Relaxed structures: P4/nmm CuMnAs(001) on Im-3m W(110)

3 cells of CuMnAs(001) on 6 of W(110), with [110] along [1-1-1]; the film is strained by +2.4% and −3.4% in the plane and +0.5% along its normal. The learned potential PET-MAD placed the film on the substrate, for up to three pairs of terminations. DFT then relaxed up to 6 Å on each side of the interface, with the rest of the substrate held and the rest of the film rigid, and the same atoms of each slab alone.

The interface (12 As, 12 Cu, 12 Mn and 36 W atoms), relaxed in r2SCAN+rVV10:
72
Lattice="5.4713 0 0 -2.7356 7.7376 0 0 0 38.4" pbc="T T F"
W 0.913 1.292 7.128
W 3.648 1.292 7.128
W 0.001 3.872 7.128
W 2.737 3.872 7.128
W -0.911 6.451 7.128
W 1.825 6.451 7.128
W 0.001 0.001 9.279
W 2.737 0.001 9.279
W -0.911 2.58 9.279
W 1.825 2.58 9.279
W -1.823 5.16 9.279
W 0.913 5.16 9.279
W 0.912 1.29 11.507
W 3.648 1.29 11.507
W 0 3.869 11.507
W 2.736 3.869 11.507
W -0.912 6.448 11.507
W 1.824 6.448 11.507
W 1.824 2.579 13.738
W 4.559 2.579 13.738
W -1.825 5.162 13.74
W 0.911 5.162 13.741
W 0.001 7.733 13.74
W 2.736 7.733 13.741
W 0.926 1.278 15.969
W 3.658 1.277 15.967
W -0.016 3.88 15.969
W 2.724 3.88 15.967
W -0.912 6.447 15.994
W 1.823 6.447 15.998
W -0.91 2.58 18.119
W 1.818 2.576 18.119
W 0.072 0.013 18.224
W 2.808 0.024 18.221
W 0.84 5.144 18.224
W 3.576 5.133 18.221
Cu 4.262 1.208 20.308
Cu 1.501 1.299 20.31
Cu -0.582 3.856 20.309
Cu 2.13 3.946 20.306
Cu -0.91 6.446 20.27
Cu 1.826 6.446 20.284
As 3.195 2.577 21.988
As 0.524 5.174 22.003
As -2.342 7.717 22.003
Mn 3.278 5.16 22.441
Mn 0.376 7.731 22.441
Mn 0.46 2.577 22.455
Mn 3.195 2.576 24.474
Mn 0.46 5.158 24.49
Mn -2.277 7.731 24.49
As 3.191 0 24.95
As 3.2 5.152 24.95
As 0.46 2.576 24.95
Cu 1.827 1.286 26.633
Cu 4.563 1.286 26.633
Cu -0.908 3.865 26.633
Cu 1.827 3.865 26.633
Cu -0.908 6.444 26.633
Cu 1.827 6.444 26.633
As 3.195 2.576 28.297
As 0.46 5.155 28.297
As -2.276 7.734 28.297
Mn 0.46 2.576 28.774
Mn 3.195 5.155 28.774
Mn 0.46 7.734 28.774
Mn 3.195 2.576 30.794
Mn 0.46 5.155 30.794
Mn -2.276 7.734 30.794
As 0.46 2.576 31.271
As 3.195 5.155 31.271
As 0.46 7.734 31.271

The strained slab of P4/nmm CuMnAs(001) alone (12 As, 12 Cu and 12 Mn atoms), relaxed in r2SCAN+rVV10:
36
Lattice="5.4713 0 0 -2.7356 7.7376 0 0 0 24" pbc="T T F"
Cu 1.828 1.289 6.637
Cu 4.564 1.289 6.636
Cu -0.908 3.869 6.637
Cu 1.828 3.869 6.636
Cu -0.908 6.448 6.636
Cu 1.828 6.448 6.637
As 0.46 0 8.186
As 3.196 2.579 8.186
As 0.46 5.158 8.186
Mn 3.196 0 8.617
Mn 0.46 2.579 8.617
Mn 3.196 5.158 8.617
Mn 0.46 0 10.677
Mn 3.196 2.579 10.677
Mn 0.46 5.158 10.677
As 3.196 -0.001 11.141
As 0.46 2.579 11.141
As 3.196 5.158 11.141
Cu 1.828 1.289 12.832
Cu 4.564 1.289 12.832
Cu -0.907 3.868 12.832
Cu 1.828 3.868 12.832
Cu -0.907 6.447 12.832
Cu 1.828 6.447 12.832
As 0.46 -0.001 14.496
As 3.196 2.579 14.496
As 0.46 5.158 14.496
Mn 3.196 -0.001 14.973
Mn 0.461 2.579 14.973
Mn 3.196 5.158 14.973
Mn 0.46 -0.001 16.994
Mn 3.196 2.579 16.994
Mn 0.46 5.158 16.994
As 3.196 -0.001 17.471
As 0.461 2.579 17.471
As 3.196 5.158 17.471

The interface (12 As, 12 Cu, 12 Mn and 36 W atoms), relaxed in r2SCAN+rVV10:
72
Lattice="5.4713 0 0 -2.7356 7.7376 0 0 0 38.4" pbc="T T F"
W 0.913 1.292 7.173
W 3.648 1.292 7.173
W 0.001 3.872 7.173
W 2.737 3.872 7.173
W -0.911 6.451 7.173
W 1.825 6.451 7.173
W 0.001 0.001 9.323
W 2.737 0.001 9.323
W -0.911 2.58 9.323
W 1.825 2.58 9.323
W -1.823 5.16 9.323
W 0.913 5.16 9.323
W 0.912 1.29 11.552
W 3.648 1.29 11.552
W 0 3.869 11.552
W 2.736 3.869 11.552
W -0.912 6.448 11.552
W 1.824 6.448 11.552
W 2.733 0.006 13.787
W 5.469 0.005 13.787
W -0.909 2.577 13.787
W 1.826 2.578 13.789
W -1.819 5.158 13.784
W 0.915 5.155 13.785
W 0.901 1.3 16.049
W 3.636 1.292 16.043
W 2.749 3.85 16.024
W 0.018 3.861 16.017
W -0.92 6.449 15.997
W 1.829 6.46 16
W -1.803 5.167 18.179
W 0.939 5.172 18.166
W -0.037 7.702 18.214
W 2.685 7.733 18.248
W -0.87 2.613 18.308
W 1.867 2.584 18.316
As 3.471 1.292 20.256
As 0.46 3.842 20.286
As -2.011 6.461 20.384
Mn 0.758 1.287 20.675
Mn 3.18 3.868 20.683
Mn 0.693 6.447 20.724
Mn 3.379 1.286 22.758
Mn 0.639 3.863 22.767
Mn -2.101 6.444 22.827
As 0.646 1.293 23.209
As 3.362 3.86 23.21
As 0.643 6.443 23.239
Cu 2.006 0.001 24.897
Cu 4.745 0.002 24.897
Cu -0.729 2.576 24.886
Cu 2.007 2.575 24.887
Cu 2.008 5.15 24.902
Cu -0.732 5.151 24.898
As 3.373 1.286 26.553
As 0.638 3.865 26.553
As -2.098 6.444 26.553
Mn 0.638 1.286 27.03
Mn 3.373 3.865 27.03
Mn 0.638 6.444 27.03
Mn 3.373 1.286 29.051
Mn 0.638 3.865 29.051
Mn -2.098 6.444 29.051
As 0.638 1.286 29.528
As 3.373 3.865 29.528
As 0.638 6.444 29.528
Cu -0.73 2.576 31.192
Cu 2.006 2.576 31.192
Cu -0.73 5.155 31.192
Cu 2.006 5.155 31.192
Cu -0.73 7.734 31.192
Cu 2.005 7.734 31.192

The strained slab of P4/nmm CuMnAs(001) alone (12 As, 12 Cu and 12 Mn atoms), relaxed in r2SCAN+rVV10:
36
Lattice="5.4713 0 0 -2.7356 7.7376 0 0 0 24" pbc="T T F"
As 3.373 1.287 6.487
As 0.637 3.866 6.487
As -2.098 6.445 6.487
Mn 0.637 1.287 6.905
Mn 3.373 3.866 6.905
Mn 0.637 6.445 6.905
Mn 3.376 1.286 8.977
Mn 0.64 3.865 8.977
Mn -2.095 6.444 8.977
As 0.641 1.286 9.516
As 3.376 3.865 9.515
As 0.641 6.444 9.516
Cu -0.727 2.575 11.166
Cu 2.009 2.575 11.161
Cu -0.727 5.154 11.161
Cu 2.009 5.154 11.166
Cu -0.727 7.733 11.166
Cu 2.009 7.733 11.161
As 3.378 1.285 12.832
As 0.642 3.864 12.832
As -2.094 6.443 12.832
Mn 0.642 1.285 13.309
Mn 3.378 3.864 13.309
Mn 0.642 6.443 13.309
Mn 3.378 1.285 15.33
Mn 0.642 3.864 15.33
Mn -2.094 6.443 15.33
As 0.642 1.285 15.807
As 3.378 3.864 15.807
As 0.642 6.443 15.807
Cu -0.726 2.574 17.471
Cu 2.01 2.574 17.471
Cu -0.726 5.153 17.471
Cu 2.01 5.153 17.471
Cu -0.726 7.733 17.471
Cu 2.01 7.733 17.471
